Relaxed structures: Fd-3m ZnAl2S4(100) on Ia-3 Sc2O3(100)

2 cells of ZnAl2S4(100) on 1 of Sc2O3(100), with [010] along [001]; the film is strained by −1.4% and −1.4% in the plane and +1.8% along its normal. The learned potential PET-MAD placed the film on the substrate, for up to three pairs of terminations. DFT then relaxed up to 6 Å on each side of the interface, with the rest of the substrate held and the rest of the film rigid, and the same atoms of each slab alone.

The interface (32 Al, 96 O, 64 S, 64 Sc and 16 Zn atoms), relaxed in r2SCAN+rVV10:
272
Lattice="9.8413 0 0 0 9.8413 0 0 0 56" pbc="T T F"
O 6.272 3.726 6.973
O 8.486 6.121 6.971
Sc 5.436 2.523 8.131
Sc 7.379 4.925 8.088
Sc 9.33 7.316 8.135
Sc 2.461 0.001 8.541
O 3.631 1.706 8.82
O 1.294 8.139 8.818
O 6.395 1.089 9.121
O 8.736 3.509 9.127
O 6.023 6.335 9.126
O 8.369 8.752 9.122
O 1.22 0.989 9.627
O 6.046 3.674 9.643
O 8.712 6.167 9.643
O 3.703 8.853 9.628
Sc 7.507 2.391 10.294
Sc 7.256 7.45 10.295
Sc 5.036 0.363 10.399
Sc 9.727 9.479 10.4
Sc 2.496 2.328 10.493
Sc 9.573 4.614 10.514
Sc 5.191 5.227 10.515
Sc 2.428 7.515 10.494
O 3.816 3.744 11.319
O 1.106 6.099 11.319
O 8.817 1.152 11.377
O 5.946 8.691 11.378
O 1.144 3.413 11.629
O 3.778 6.429 11.629
O 3.425 1.072 11.7
O 1.496 8.77 11.7
O 6.117 1.499 11.829
O 8.262 3.804 11.781
O 6.502 6.04 11.78
O 8.647 8.345 11.828
Sc 2.46 4.919 12.446
Sc 7.38 0 12.532
Sc 9.483 2.446 12.862
Sc 4.604 2.463 12.857
Sc 0.318 7.379 12.857
Sc 5.28 7.397 12.862
Sc 2.46 0 13.231
Sc 7.38 4.921 13.263
O 1.17 1.522 13.922
O 6.091 3.399 13.922
O 8.671 6.442 13.922
O 3.75 8.32 13.922
O 8.32 1.066 14.026
O 3.399 3.855 14.026
O 1.522 5.987 14.026
O 6.442 8.775 14.026
O 3.855 1.17 14.378
O 8.775 3.75 14.378
O 5.987 6.091 14.378
O 1.066 8.671 14.378
Sc 0 0.351 15.316
Sc 2.46 2.46 15.316
Sc 7.381 2.46 15.316
Sc 4.921 4.57 15.316
Sc 0 5.272 15.316
Sc 2.46 7.381 15.316
Sc 7.381 7.381 15.316
Sc 4.921 9.49 15.316
O 5.987 1.17 16.255
O 1.066 3.75 16.255
O 3.855 6.091 16.255
O 8.775 8.671 16.255
O 1.522 1.066 16.606
O 6.442 3.855 16.606
O 8.32 5.987 16.606
O 3.399 8.775 16.606
O 8.671 1.522 16.711
O 3.75 3.399 16.711
O 1.17 6.442 16.711
O 6.091 8.32 16.711
Sc 7.381 0 17.426
Sc 2.46 4.921 17.426
Sc 0.351 2.46 17.777
Sc 5.272 2.46 17.777
Sc 4.57 7.381 17.777
Sc 9.49 7.381 17.777
Sc 2.46 0 18.128
Sc 7.381 4.921 18.128
O 3.75 1.522 18.843
O 8.671 3.399 18.843
O 6.091 6.442 18.843
O 1.17 8.32 18.843
O 6.442 1.066 18.947
O 1.522 3.855 18.947
O 3.399 5.987 18.947
O 8.32 8.775 18.947
O 1.066 1.17 19.298
O 5.987 3.75 19.298
O 8.775 6.091 19.298
O 3.855 8.671 19.298
Sc 4.921 0.351 20.237
Sc 2.46 2.46 20.237
Sc 7.381 2.46 20.237
Sc 0 4.57 20.237
Sc 4.921 5.272 20.237
Sc 2.46 7.381 20.237
Sc 7.381 7.381 20.237
Sc 0 9.49 20.237
O 8.775 1.17 21.176
O 3.855 3.75 21.176
O 1.066 6.091 21.176
O 5.987 8.671 21.176
O 3.399 1.066 21.527
O 8.32 3.855 21.527
O 6.442 5.987 21.527
O 1.522 8.775 21.527
O 6.091 1.522 21.631
O 1.17 3.399 21.631
O 3.75 6.442 21.631
O 8.671 8.32 21.631
Sc 7.38 -0.001 22.333
Sc 2.465 4.923 22.308
Sc 4.608 2.469 22.701
Sc 9.512 2.461 22.685
Sc 0.324 7.378 22.705
Sc 5.243 7.368 22.69
Sc 2.467 9.826 23.006
Sc 7.383 4.916 23.126
O 1.187 1.487 23.619
O 3.724 8.299 23.715
O 8.354 1.075 23.826
O 3.441 3.916 23.82
O 1.508 5.956 23.849
O 6.395 8.76 23.82
O 6.106 3.434 23.949
O 8.661 6.406 23.948
O 3.904 1.153 24.122
O 5.923 6.069 24.249
O 1.029 8.659 24.152
O 8.842 3.765 24.27
Sc 2.497 2.435 25.024
Sc 7.451 2.317 25.099
Sc 7.284 7.516 25.095
Sc 0.039 0.294 25.156
Sc 4.754 4.611 25.209
Sc 0.188 5.262 25.178
Sc 2.397 7.418 25.152
Sc 4.875 9.51 25.15
O 6.255 0.954 25.868
O 8.492 8.851 25.877
O 1.381 3.875 26.1
O 1.491 1.206 26.17
O 3.567 5.992 26.209
O 3.963 3.003 26.344
O 3.4 8.699 26.306
O 0.882 6.776 26.458
O 8.658 1.73 26.62
O 6.064 8.054 26.605
Sc 7.425 0.021 27.208
Sc 0.576 2.388 27.409
Sc 2.538 4.811 27.631
Sc 4.342 7.593 27.557
Al 4.168 2.382 28.011
S 5.412 4.481 27.991
Al 0.846 7.297 28.177
S 0.235 9.498 28.334
S 4.973 0.291 28.422
S 0.002 4.852 28.42
O 2.45 2.543 28.48
O 2.571 6.98 28.669
Zn 1.614 1.014 29.649
Zn 6.074 5.478 29.846
S 7.509 0.002 30.5
S 2.653 4.781 30.573
S 0.308 7.131 30.622
Al 2.692 7.1 30.567
S 5.083 7.339 30.595
S 5.258 2.369 30.743
Al 0.307 4.769 30.749
Al 5.185 0.039 30.755
S 0.129 2.367 30.866
S 2.848 9.531 30.944
S 7.745 4.599 31.002
Al 7.555 2.224 31.106
Zn 8.827 8.542 31.921
Zn 3.889 3.597 32.103
S 2.818 7.247 33.149
S 0.208 4.673 33.207
S 5.123 9.588 33.188
Al 0.305 2.289 33.331
Al 2.717 9.617 33.326
S 2.655 2.194 33.448
S 7.759 2.381 33.366
Al 7.671 4.797 33.361
Al 5.165 7.236 33.366
S 7.557 7.176 33.391
S 0.326 9.742 33.427
S 5.268 4.866 33.452
Zn 6.409 1.06 34.603
Zn 1.489 5.981 34.603
S 7.569 4.825 35.749
S 2.648 9.745 35.749
S 0.329 2.214 35.751
S 5.249 7.135 35.751
Al 2.719 2.289 35.872
Al 5.178 4.749 35.868
Al 7.639 7.209 35.872
Al 0.257 9.67 35.868
S 5.11 2.367 35.992
S 2.789 4.673 35.991
S 0.189 7.288 35.992
S 7.71 9.593 35.991
Zn 8.869 3.518 37.14
Zn 3.948 8.439 37.14
S 2.795 2.359 38.291
S 5.104 4.681 38.291
S 7.715 7.279 38.291
S 0.184 9.602 38.291
Al 5.179 2.291 38.411
Al 2.72 4.752 38.41
Al 0.259 7.212 38.411
Al 7.64 9.672 38.41
S 7.562 2.221 38.532
S 0.335 4.819 38.529
S 2.641 7.142 38.532
S 5.256 9.739 38.529
Zn 1.489 1.06 39.683
Zn 6.409 5.981 39.683
S 5.249 2.214 40.831
S 2.648 4.825 40.83
S 0.329 7.135 40.831
S 7.569 9.745 40.83
Al 0.257 4.749 40.949
Al 5.178 9.67 40.949
Al 7.639 2.289 40.953
Al 2.719 7.209 40.953
S 0.189 2.367 41.073
S 7.71 4.673 41.071
S 5.11 7.288 41.073
S 2.789 9.593 41.071
Zn 3.948 3.518 42.22
Zn 8.869 8.439 42.22
S 7.748 2.412 43.377
S 0.231 4.711 43.384
S 2.827 7.332 43.377
S 5.152 9.632 43.384
Al 0.327 2.325 43.501
S 5.337 4.846 43.454
Al 7.725 4.794 43.495
Al 5.248 7.245 43.501
Al 2.805 9.715 43.495
S 0.416 9.766 43.454
S 2.692 2.22 43.675
S 7.612 7.141 43.675
Zn 6.252 1.298 44.761
Zn 1.331 6.218 44.761
Al 5.216 4.677 45.715
Al 0.295 9.597 45.715
S 0.34 2.148 45.895
S 2.825 4.765 45.911
S 5.26 7.069 45.895
S 7.746 9.686 45.911
S 7.583 4.818 46.045
S 2.662 9.739 46.045
Al 2.72 2.366 46.342
S 5.092 2.47 46.34
Al 7.641 7.287 46.342
S 0.172 7.391 46.34
Zn 8.416 2.971 47.186
Zn 3.495 7.892 47.186
Al 2.666 4.874 48.166
Al 7.586 9.795 48.166
S 2.38 2.789 48.599
S 7.301 7.709 48.599
S 7.962 1.869 49.051
S 3.041 6.79 49.051

The strained slab of Fd-3m ZnAl2S4(100) alone (32 Al, 64 S and 16 Zn atoms), relaxed in r2SCAN+rVV10:
112
Lattice="9.8413 0 0 0 9.8413 0 0 0 34.56" pbc="T T F"
S 5.421 4.33 6.625
S 0.501 9.251 6.624
S 4.881 0.31 7.074
S 9.803 5.231 7.074
Al 5.122 2.397 7.498
Al 0.201 7.319 7.497
Zn 1.005 0.491 8.488
Zn 5.926 5.41 8.489
Al 0.256 4.813 9.336
Al 5.176 9.733 9.336
S 7.547 0.008 9.358
S 2.627 4.929 9.358
S 0.19 2.348 9.641
S 5.111 7.269 9.641
S 5.276 2.3 9.755
S 7.712 4.607 9.78
S 0.355 7.22 9.754
S 2.791 9.529 9.78
Al 7.669 2.217 9.965
Al 2.748 7.138 9.965
Zn 3.789 3.751 10.934
Zn 8.71 8.672 10.933
S 0.216 4.682 12.01
S 5.136 9.603 12.01
Al 0.326 2.337 12.196
S 7.778 2.386 12.225
Al 7.694 4.783 12.186
S 2.858 7.306 12.225
Al 5.247 7.258 12.195
Al 2.773 9.703 12.186
S 2.672 2.248 12.299
S 5.276 4.872 12.308
S 7.594 7.169 12.299
S 0.356 9.793 12.308
Zn 6.398 1.06 13.471
Zn 1.477 5.98 13.471
S 0.317 2.213 14.619
S 7.558 4.824 14.618
S 5.238 7.134 14.619
S 2.637 9.745 14.618
Al 2.708 2.288 14.74
Al 5.167 4.748 14.736
Al 7.628 7.209 14.74
Al 0.246 9.669 14.736
S 5.099 2.366 14.86
S 2.778 4.672 14.859
S 0.178 7.287 14.86
S 7.699 9.592 14.859
Zn 8.858 3.517 16.008
Zn 3.937 8.438 16.008
S 2.783 2.358 17.159
S 5.093 4.68 17.159
S 7.704 7.279 17.159
S 0.172 9.601 17.159
Al 5.168 2.29 17.28
Al 2.709 4.751 17.279
Al 0.247 7.211 17.28
Al 7.629 9.672 17.279
S 7.551 2.22 17.4
S 0.324 4.818 17.397
S 2.63 7.141 17.4
S 5.245 9.739 17.397
Zn 1.477 1.06 18.552
Zn 6.398 5.98 18.552
S 5.238 2.213 19.7
S 2.637 4.824 19.698
S 0.317 7.134 19.7
S 7.558 9.745 19.698
Al 7.628 2.288 19.821
Al 0.246 4.748 19.817
Al 2.708 7.209 19.821
Al 5.167 9.669 19.817
S 0.178 2.366 19.941
S 7.699 4.672 19.94
S 5.099 7.287 19.941
S 2.778 9.592 19.94
Zn 3.937 3.517 21.089
Zn 8.858 8.438 21.089
S 7.736 2.411 22.246
S 2.816 7.332 22.246
S 0.22 4.71 22.252
S 5.326 4.845 22.322
S 5.141 9.631 22.252
S 0.405 9.765 22.322
Al 0.316 2.324 22.369
Al 7.714 4.793 22.363
Al 5.237 7.245 22.369
Al 2.793 9.714 22.363
S 2.68 2.22 22.543
S 7.601 7.14 22.543
Zn 6.241 1.297 23.629
Zn 1.32 6.218 23.629
Al 5.205 4.676 24.583
Al 0.284 9.597 24.583
S 0.328 2.148 24.764
S 2.814 4.765 24.779
S 5.249 7.069 24.764
S 7.735 9.685 24.779
S 7.571 4.817 24.913
S 2.651 9.738 24.913
Al 2.709 2.365 25.21
S 5.081 2.469 25.208
Al 7.63 7.286 25.21
S 0.161 7.39 25.208
Zn 8.405 2.97 26.054
Zn 3.484 7.891 26.054
Al 2.654 4.874 27.034
Al 7.575 9.794 27.034
S 2.369 2.788 27.467
S 7.29 7.709 27.467
S 7.95 1.869 27.919
S 3.03 6.79 27.919

The interface (32 Al, 96 O, 64 S, 64 Sc and 16 Zn atoms), relaxed in r2SCAN+rVV10:
272
Lattice="9.8413 0 0 0 9.8413 0 0 0 56" pbc="T T F"
O 8.388 6.138 6.929
Sc 4.569 7.184 8.119
Sc 9.37 7.322 8.092
Sc 7.641 4.934 8.307
Sc 2.415 0.118 8.448
O 1.343 8.156 8.641
O 3.66 1.528 8.935
O 6.145 6.564 8.911
O 8.879 3.501 8.997
O 3.496 5.941 9.03
O 6.584 0.968 9.127
O 3.908 8.7 9.144
O 8.446 8.693 9.091
O 6.215 3.91 9.389
O 1.175 1.056 9.546
O 8.749 6.106 9.586
Sc 5.095 0.454 10.14
Sc 7.415 2.397 10.101
Sc 5.031 5.153 10.332
Sc 2.434 7.289 10.321
Sc 2.573 2.319 10.429
Sc 7.355 7.495 10.393
Sc 9.763 9.535 10.38
Sc 9.694 4.529 10.49
O 1.097 6.072 11.243
O 8.801 1.177 11.305
O 3.891 3.724 11.273
O 5.934 8.697 11.273
O 3.427 1.044 11.64
O 1.197 3.401 11.601
O 6.449 6.015 11.624
O 1.532 8.728 11.551
O 6.106 1.559 11.701
O 8.313 3.835 11.687
O 3.746 6.428 11.695
O 8.649 8.365 11.785
Sc 7.33 0.061 12.436
Sc 2.495 4.914 12.422
Sc 4.619 2.433 12.786
Sc 9.478 2.442 12.789
Sc 0.35 7.385 12.786
Sc 5.262 7.389 12.768
Sc 7.369 4.925 13.146
Sc 2.473 9.826 13.123
O 1.17 1.522 13.839
O 6.091 3.399 13.839
O 8.671 6.442 13.839
O 3.75 8.32 13.839
O 8.32 1.066 13.943
O 3.399 3.855 13.943
O 1.522 5.987 13.943
O 6.442 8.775 13.943
O 3.855 1.17 14.295
O 8.775 3.75 14.295
O 5.987 6.091 14.295
O 1.066 8.671 14.295
Sc 0 0.351 15.233
Sc 2.46 2.46 15.233
Sc 7.381 2.46 15.233
Sc 4.921 4.57 15.233
Sc 0 5.272 15.233
Sc 2.46 7.381 15.233
Sc 7.381 7.381 15.233
Sc 4.921 9.49 15.233
O 5.987 1.17 16.172
O 1.066 3.75 16.172
O 3.855 6.091 16.172
O 8.775 8.671 16.172
O 1.522 1.066 16.524
O 6.442 3.855 16.524
O 8.32 5.987 16.524
O 3.399 8.775 16.524
O 8.671 1.522 16.628
O 3.75 3.399 16.628
O 1.17 6.442 16.628
O 6.091 8.32 16.628
Sc 7.381 0 17.343
Sc 2.46 4.921 17.343
Sc 0.351 2.46 17.694
Sc 5.272 2.46 17.694
Sc 4.57 7.381 17.694
Sc 9.49 7.381 17.694
Sc 2.46 0 18.045
Sc 7.381 4.921 18.045
O 3.75 1.522 18.76
O 8.671 3.399 18.76
O 6.091 6.442 18.76
O 1.17 8.32 18.76
O 6.442 1.066 18.864
O 1.522 3.855 18.864
O 3.399 5.987 18.864
O 8.32 8.775 18.864
O 1.066 1.17 19.215
O 5.987 3.75 19.215
O 8.775 6.091 19.215
O 3.855 8.671 19.215
Sc 4.921 0.351 20.154
Sc 2.46 2.46 20.154
Sc 7.381 2.46 20.154
Sc 0 4.57 20.154
Sc 4.921 5.272 20.154
Sc 2.46 7.381 20.154
Sc 7.381 7.381 20.154
Sc 0 9.49 20.154
O 8.775 1.17 21.093
O 3.855 3.75 21.093
O 1.066 6.091 21.093
O 5.987 8.671 21.093
O 3.399 1.066 21.444
O 8.32 3.855 21.444
O 6.442 5.987 21.444
O 1.522 8.775 21.444
O 6.091 1.522 21.548
O 1.17 3.399 21.548
O 3.75 6.442 21.548
O 8.671 8.32 21.548
Sc 2.454 4.926 22.229
Sc 7.368 0.011 22.263
Sc 4.586 2.434 22.601
Sc 9.478 2.484 22.589
Sc 0.333 7.379 22.636
Sc 5.25 7.395 22.612
Sc 7.407 4.951 22.989
Sc 2.496 9.776 22.968
O 1.171 1.491 23.601
O 6.126 3.411 23.708
O 3.409 3.83 23.699
O 1.464 5.939 23.745
O 3.767 8.296 23.716
O 8.3 1.135 23.763
O 8.67 6.443 23.846
O 6.381 8.813 23.77
O 3.881 1.142 24.138
O 6.002 6.098 24.115
O 1.042 8.667 24.086
O 8.803 3.789 24.152
Sc 2.449 2.449 24.903
Sc 0.003 0.368 24.975
Sc 4.891 4.591 24.979
Sc 7.279 7.526 25.019
Sc 7.437 2.509 25.079
Sc 0.1 5.294 25.122
Sc 2.445 7.285 25.113
Sc 4.833 9.428 25.256
O 8.625 8.836 25.717
O 3.698 5.871 25.766
O 1.107 3.696 25.98
O 6.089 1.225 26.082
O 3.787 3.234 26.247
O 1.563 1.14 26.314
O 3.083 8.799 26.25
O 8.696 1.659 26.431
O 1.279 6.311 26.471
O 6.178 8.382 26.453
O 6.489 3.917 26.637
Sc 7.533 9.76 27.014
Sc 2.498 4.832 27.063
Sc 5.104 2.504 27.357
Al 2.249 9.769 27.411
Sc 0.427 2.419 27.484
S 8.704 5.807 27.602
Al 6.722 5.022 28.055
S 4.256 0.388 28.342
S 0.124 9.633 28.436
S 4.579 5.116 28.543
O 1.914 3.249 28.574
Zn 0.115 6.243 29.515
S 9.34 2.662 30.335
Zn 4.815 0.929 30.407
Al 1.899 3.001 30.354
S 6.915 5.385 30.575
Al 9.644 0.346 30.736
S 4.534 7.683 30.658
S 6.949 0.221 30.759
S 1.881 5.34 30.782
Al 4.483 5.396 30.834
S 2.049 0.617 30.871
S 4.258 3.029 30.985
S 9.184 7.835 30.979
Al 6.781 7.737 31.09
Zn 8.2 3.938 31.948
Zn 3.214 8.912 32.114
S 9.244 0.326 33.173
S 1.931 2.978 33.214
S 4.283 5.268 33.212
Al 6.898 0.446 33.335
Al 1.865 5.288 33.324
S 4.509 0.475 33.448
S 6.762 2.796 33.398
Al 4.277 2.879 33.354
S 9.34 5.366 33.444
Al 9.323 7.765 33.364
S 6.943 7.88 33.356
S 1.844 7.675 33.461
Zn 0.693 1.624 34.612
Zn 5.614 6.544 34.612
S 6.768 0.464 35.76
S 4.458 2.783 35.758
S 1.847 5.384 35.76
S 9.378 7.704 35.758
Al 4.382 0.392 35.877
Al 6.842 2.854 35.881
Al 9.303 5.313 35.877
Al 1.922 7.774 35.881
S 2 0.324 36.001
S 9.226 2.924 36
S 6.92 5.245 36.001
S 4.306 7.845 36
Zn 3.151 4.083 37.149
Zn 8.072 9.004 37.149
S 4.314 0.319 38.3
S 6.912 2.929 38.3
S 9.235 5.239 38.3
S 1.992 7.85 38.3
Al 1.924 0.394 38.42
Al 9.305 2.855 38.419
Al 6.845 5.314 38.42
Al 4.385 7.776 38.419
S 9.372 0.47 38.537
S 1.854 2.776 38.541
S 4.452 5.391 38.537
S 6.774 7.697 38.541
Zn 5.614 1.624 39.692
Zn 0.693 6.544 39.692
S 1.847 0.464 40.84
S 9.378 2.783 40.839
S 6.768 5.384 40.84
S 4.458 7.704 40.839
Al 9.303 0.392 40.957
Al 1.922 2.854 40.961
Al 4.382 5.313 40.957
Al 6.842 7.774 40.961
S 6.92 0.324 41.081
S 4.306 2.924 41.08
S 2 5.245 41.081
S 9.226 7.845 41.08
Zn 8.072 4.083 42.229
Zn 3.151 9.004 42.229
S 9.265 0.366 43.393
S 2.045 2.962 43.386
S 4.344 5.287 43.393
S 6.965 7.883 43.386
Al 6.878 0.462 43.51
S 4.478 0.551 43.462
Al 4.427 2.94 43.504
Al 1.958 5.383 43.51
S 9.399 5.472 43.462
Al 9.348 7.86 43.504
S 6.774 2.827 43.684
S 1.853 7.747 43.684
Zn 0.931 1.466 44.77
Zn 5.851 6.387 44.77
Al 4.31 0.431 45.724
Al 9.23 5.351 45.724
S 6.702 0.474 45.904
S 9.319 2.96 45.92
S 1.781 5.395 45.904
S 4.398 7.881 45.92
S 4.451 2.797 46.053
S 9.372 7.718 46.053
S 2.103 0.307 46.349
S 7.024 5.227 46.349
Al 6.92 2.855 46.351
Al 1.999 7.776 46.351
Zn 2.604 3.63 47.195
Zn 7.525 8.551 47.195
Al 9.428 2.8 48.175
Al 4.507 7.721 48.175
S 7.342 2.515 48.608
S 2.421 7.436 48.608
S 1.502 3.176 49.06
S 6.423 8.097 49.06
